Relaxed crystal structures

CsCoO2 (P21), relaxed in r2SCAN+U:
{"group": "P2_1", "cell": {"a": 5.875, "b": 5.911, "c": 8.32, "beta": 90.57}, "sites": [["Cs", "2a", 0.0225, 0, 0.1266], ["Cs", "2a", 0.4756, 0.5882, 0.63], ["Co", "2a", 0.0036, 0.0214, 0.626], ["Co", "2a", 0.4983, 0.0706, 0.8728], ["O", "2a", 0.042, 0.2345, 0.4748], ["O", "2a", 0.21, 0.9749, 0.7835], ["O", "2a", 0.2902, 0.575, 0.2811], ["O", "2a", 0.44, 0.3185, 0.9887]]}
